Relaxed structures: amorphous Si69B24Al7 oxide

A learned potential made each cell by melting and quenching, and DFT then relaxed it at 0 K.

A cell of the glass, with its volume free (Al2B8O63Si24), relaxed in r2SCAN+rVV10:
97
Lattice="11.2005 0 0 0 11.2005 0 0 0 11.2005" pbc="T T T"
O 7.883 2.616 0.269
O 0.702 8.425 0.31
Si 2.273 8.772 0.434
Si 2.93 0.675 0.477
O 2.44 10.354 0.68
Si 11.09 3.655 1.22
O 10.615 5.215 1.305
O 7.081 8.823 1.468
O 2.994 7.932 1.593
Si 8.504 2.025 1.653
O 9.275 7.163 1.71
O 8.818 0.429 1.796
B 9.501 5.816 1.845
O 3.017 1.44 1.878
O 9.929 2.734 1.856
O 1.232 3.362 2.083
Si 8.14 8.116 2.435
O 8.598 5.042 2.554
O 3.148 5.422 2.722
O 7.371 2.342 2.812
Si 1.979 2.16 2.899
O 5.948 5.114 2.909
Si 2.968 7.059 2.933
O 8.933 9.318 3.185
Si 8.695 10.895 3.242
O 0.833 1.087 3.282
Si 7.394 5.552 3.517
O 7.454 7.172 3.565
B 6.793 1.447 3.657
Si 4.542 5.454 3.651
O 7.192 0.145 3.76
O 4.38 7.107 3.788
O 1.685 7.579 3.787
O 2.832 2.504 4.205
O 9.757 0.302 4.297
Si 0.155 0.322 4.512
O 0.714 9.996 4.522
O 5.808 1.882 4.563
Si 1.654 8.749 4.906
Al 4.284 2.8 5.027
O 4.5 4.514 4.959
O 7.587 4.977 5.007
O 3.166 9.26 5.166
O 0.464 1.132 5.891
O 5.421 9.85 6.012
B 6.252 1.725 6.068
O 7.716 9.52 6.199
B 6.652 10.394 6.162
O 1.199 8.133 6.331
Si 4.225 8.83 6.301
O 6.86 0.523 6.359
O 4.507 7.217 6.382
O 6.93 2.875 6.473
Si 7.288 4.443 6.489
O 4.745 1.918 6.609
O 10.162 9.15 7.028
O 6.141 5.311 7.259
O 8.593 4.619 7.426
Si 8.611 9.035 7.428
Si 0.348 0.779 7.462
Si 0.51 9.027 7.478
Si 4.792 6.125 7.554
O 1.116 10.542 7.634
O 3.681 9.165 7.82
O 10.018 0.543 7.895
O 3.615 5.039 7.868
O 8.324 7.523 7.93
B 4.715 1.861 8.018
O 0.882 1.981 8.411
O 5.347 0.805 8.64
B 3.311 3.965 8.645
O 4.109 2.829 8.723
O 8.292 10.035 8.711
B 8.494 4.391 8.776
O 4.865 7.053 8.904
O 0.663 8.258 8.876
O 8.451 3.088 9.181
Si 4.15 8.468 9.2
Si 9.439 11.073 9.247
O 2.191 3.939 9.42
Si 8.387 7.046 9.502
O 8.41 5.428 9.653
Si 1.268 2.659 9.845
O 5.199 9.541 9.917
Si 5.474 0.025 10.061
O 10.492 10.146 10.076
O 9.079 1.078 10.221
O 9.756 7.574 10.19
Si 10.979 8.59 10.199
B 8.461 2.292 10.274
O 7.175 7.723 10.258
O 2.983 8.315 10.263
O 1.972 1.46 10.657
O 0.119 3.265 10.832
O 6.864 10.964 10.798
Al 6.814 9.203 11.02
O 4.41 0.66 11.058

A cell of the glass, with its volume free (Al3B9O66Si24), relaxed in r2SCAN+rVV10:
102
Lattice="11.261 0 0 0 11.261 0 0 0 11.261" pbc="T T T"
O 3.917 0.703 0.398
O 6.448 1.174 0.437
O 10.471 2.554 0.417
O 10.247 10.016 0.439
Si 2.432 7.979 0.472
Si 4.998 1.912 0.565
O 2.798 9.553 0.618
Si 4.199 10.375 0.578
O 3.777 7.131 0.725
Si 0.573 1.717 0.765
Si 5.199 6.37 0.859
O 6.36 7.46 1.039
O 1.721 2.785 1.11
O 1.08 7.513 1.084
O 8.295 9.033 1.735
O 5.069 10.166 1.913
O 4.781 2.709 1.955
B 1.698 3.839 1.985
O 2.823 4.618 1.967
Si 9.701 9.787 1.959
O 0.264 0.832 2.083
O 5.242 5.333 2.099
Si 7.316 7.891 2.269
Si 4.256 4.138 2.555
O 9.37 11.258 2.632
B 10.377 0.866 2.838
O 0.676 4.087 2.839
O 8.118 6.6 2.804
Al 0.61 7.754 2.758
O 10.73 9.033 2.881
O 11.199 6.292 3.361
O 6.401 8.532 3.449
O 2.131 8.088 3.515
Si 5.48 9.876 3.463
B 0.536 5.172 3.719
O 10.312 1.809 3.86
O 4.048 3.952 4.139
O 6.326 11.07 4.122
O 8.911 4.455 4.194
Si 8.074 5.809 4.219
O 4.151 9.611 4.332
O 6.502 5.527 4.584
Si 3.227 8.309 4.63
O 7.467 2.074 4.75
O 2.051 2.23 4.731
Al 9.001 2.807 4.662
O 4.239 7.035 4.718
O 4.715 1.625 4.982
O 1.043 4.99 5.005
Si 6.248 1.096 5.111
Al 0.403 1.903 5.131
Si 3.536 2.725 5.095
O 8.594 6.854 5.382
Si 5.508 6.422 5.492
O 0.353 0.337 5.837
O 10.354 2.942 5.964
O 2.51 8.546 6.076
O 6.44 7.572 6.194
B 7.819 7.614 6.208
Si 0.907 5.715 6.45
O 0.512 7.282 6.464
B 1.2 8.473 6.489
O 3.494 3.293 6.621
O 6.449 0.744 6.685
O 4.937 5.517 6.692
B 10.105 3.938 6.915
B 0.735 10.933 6.927
O 0.62 9.566 7.036
O 2.32 5.598 7.245
O 8.41 8.38 7.193
Si 3.689 4.729 7.313
O 11.022 4.878 7.255
O 8.827 3.967 7.417
B 6.123 0.206 7.863
O 5.569 10.205 7.92
O 1.197 0.376 8.059
O 4.241 8.108 8.605
O 8.288 6.267 8.677
Si 8.215 7.863 8.713
Si 8.245 4.681 8.775
O 4.045 4.559 8.868
O 6.341 0.873 9.043
O 6.735 4.14 9.003
O 10.806 2.252 9.094
Si 5.478 9.165 9.13
B 3.173 7.86 9.225
Si 0.245 0.774 9.283
O 6.74 8.227 9.292
O 10.309 10.943 9.295
O 9.319 8.52 9.681
Si 5.329 4.301 9.8
O 9.277 4.286 9.974
O 2.202 7.743 10.012
O 8.434 1.897 10.177
Si 9.761 2.777 10.245
Si 9.466 10.005 10.297
Si 7.282 0.815 10.355
O 4.977 9.788 10.519
O 7.959 10.612 10.451
O 4.938 2.987 10.633
O 0.999 0.843 10.726
O 5.485 5.593 10.745

A cell of the glass, with its volume free (Al2B8O63Si24), relaxed in r2SCAN+rVV10:
97
Lattice="11.0464 0 0 0 11.0464 0 0 0 11.0464" pbc="T T T"
O 7.119 0.975 0.09
O 10.091 7.576 0.137
Si 3.715 2.035 0.248
O 4.485 3.461 0.159
O 0.205 4.997 0.322
O 3.934 8.129 0.383
B 9.821 8.619 0.703
O 5.958 10.091 0.739
O 2.192 2.292 0.789
Si 7.979 1.97 1.044
O 9.497 9.733 1.298
O 4.444 1.153 1.387
O 0.265 0.566 1.561
Si 10.761 4.734 1.839
Si 1.084 1.931 1.866
O 7.193 3.11 1.895
Si 5.099 10.827 1.897
Si 3.855 8.216 1.992
O 8.822 1.075 2.106
O 0.116 3.178 2.144
O 9.18 4.884 2.13
Si 9.958 11.001 2.228
O 3.927 9.797 2.325
O 2.452 7.61 2.499
O 5.117 7.496 2.712
Si 7.822 4.296 2.834
O 0.581 5.7 2.797
O 6.786 5.512 3.076
O 6.08 0.057 3.168
O 1.747 1.665 3.361
Si 1.304 6.982 3.434
O 0.157 8.092 3.724
Si 5.668 6.428 3.801
O 10.182 10.496 3.757
O 8.151 3.607 4.246
O 1.69 10.147 4.18
O 4.411 5.527 4.252
O 3.893 0.469 4.423
Si 2.322 0.53 4.5
Si 0.232 9.514 4.486
Si 5.446 0.045 4.658
O 2.393 3.975 4.668
Al 1.217 2.784 4.812
O 2.016 6.576 4.838
O 10.677 3.315 4.924
Si 3.049 5.35 5.086
O 6.245 7.167 5.141
O 5.56 9.643 5.309
Si 9.178 3.355 5.451
O 6.01 1.208 5.614
O 1.707 1.356 5.734
O 0.077 9.329 6.083
O 8.866 1.948 6.176
Si 5.746 8.311 6.19
O 4.746 3.044 6.296
B 5.015 1.698 6.435
O 8.985 4.589 6.496
O 3.379 5.282 6.695
O 4.36 7.872 6.87
O 2.234 8.79 7.019
B 0.87 8.84 7.129
O 4.286 0.903 7.249
Si 3.901 3.913 7.342
O 6.772 8.57 7.413
O 7.762 10.966 7.417
Si 8.67 1.235 7.6
O 0.317 4.757 7.625
B 3.251 8.086 7.631
Si 9.777 5.206 7.748
O 2.517 3.038 7.799
O 9.552 6.788 7.779
O 10.074 0.629 8.16
B 9.947 8.013 8.231
O 0.243 8.318 8.21
Al 2.955 1.191 8.31
Si 7.631 9.617 8.294
O 1.401 0.429 8.378
B 0.256 1.119 8.475
Si 1.156 3.718 8.532
O 7.971 2.316 8.598
O 4.78 4.06 8.64
O 9.049 8.94 8.638
O 0.259 2.455 8.914
O 3.189 7.626 8.92
O 9.213 4.598 9.132
Si 8.22 3.474 9.707
O 1.836 4.504 9.74
O 6.997 10.056 9.713
O 3.642 1.324 9.88
Si 5.231 4.418 10.141
O 6.83 4.188 10.168
O 4.748 5.939 10.376
Si 3.514 6.998 10.37
B 1.365 5.323 10.744
B 6.715 10.726 10.853
O 8.902 2.789 11.024
O 2.144 6.386 11.03

A cell of the glass, with its volume free (Al2B8O65Si25), relaxed in r2SCAN+rVV10:
100
Lattice="11.6855 0 0 0 11.6855 0 0 0 11.6855" pbc="T T T"
O 6.535 4.822 0.114
O 7.514 0.004 0.24
O 0.893 1.793 0.222
O 9.069 5.532 0.172
O 4.838 11.416 0.325
Si 6.264 10.719 0.453
O 11.493 10.934 0.595
O 10.965 3.837 0.74
Si 6.156 8.248 0.915
Si 7.691 5.542 1
O 4.642 7.793 1.125
Si 3.829 6.366 1.178
O 7.236 7.125 1.162
Si 0.497 2.939 1.293
B 10.447 11.041 1.431
O 1.736 3.954 1.531
O 9.911 0.603 1.726
O 2.302 6.552 1.662
O 6.255 9.709 1.943
O 10.066 9.943 2.16
O 4.568 5.465 2.321
O 7.812 4.833 2.43
Si 1.558 5.315 2.454
O 0.105 2.184 2.675
O 0.059 5.611 2.792
Si 10.544 1.244 3.093
O 5.682 2.035 3.236
B 5.722 9.775 3.302
O 5.262 10.984 3.68
O 2.437 5.035 3.802
Si 10.351 10.115 3.757
O 9.436 2.053 3.895
Si 4.026 5.235 3.865
Si 8.075 5.314 3.981
O 5.722 8.627 3.97
O 11.001 11.616 3.963
O 9.368 6.218 4.07
Si 5.813 0.725 4.242
B 5.028 2.637 4.336
Al 10.966 5.588 4.342
O 6.794 6.224 4.338
O 11.399 9.026 4.277
O 4.699 3.918 4.508
O 8.895 10.07 4.483
O 7.296 0.449 4.759
O 4.332 6.545 4.784
Si 5.764 7.277 4.923
O 8.154 4.005 4.972
O 10.81 4.005 5.024
Si 9.52 3.1 5.151
O 4.877 1.602 5.29
O 0.077 6.626 5.445
Si 11.595 8.17 5.648
Si 8.087 10.968 5.551
O 6.974 10.081 6.292
O 6.151 7.655 6.437
O 9.614 2.188 6.506
O 1.217 8.65 6.468
O 10.29 8.621 6.521
O 9.041 11.578 6.669
B 9.922 0.919 6.894
Si 6.812 8.847 7.318
O 11.055 0.57 7.571
O 8.196 8.484 8.049
Si 9.807 8.553 8.049
O 3.275 8.723 7.962
Si 1.676 8.89 7.98
O 1.229 10.411 8.331
O 0.811 5.342 8.511
O 5.792 9.263 8.478
Si 11.479 11.103 8.64
O 10.336 7.15 8.693
O 10.371 9.896 8.806
B 2.049 4.863 8.871
O 2.3 3.533 8.99
O 3.053 5.797 9.111
O 1.054 7.891 9.133
Si 4.387 8.844 9.113
Si 0.065 6.587 9.255
Al 3.614 2.692 9.643
O 7.637 3.561 9.761
O 4.535 7.451 9.934
O 0.049 0.275 9.975
O 3.706 1.038 9.958
O 4.997 3.58 10.018
O 9.956 3.742 10.096
B 3.785 6.312 10.123
O 3.923 10.034 10.081
B 8.817 3.003 10.184
O 11.415 5.942 10.729
O 8.767 1.747 10.815
Si 6.379 3.56 10.797
Si 3.644 11.399 10.859
Si 10.391 4.799 11.272
Si 0.729 0.26 11.422
O 3.784 5.741 11.375
O 6.44 9.282 11.368
B 7.629 1.324 11.465
O 2.202 11.288 11.544
O 6.56 2.151 11.635
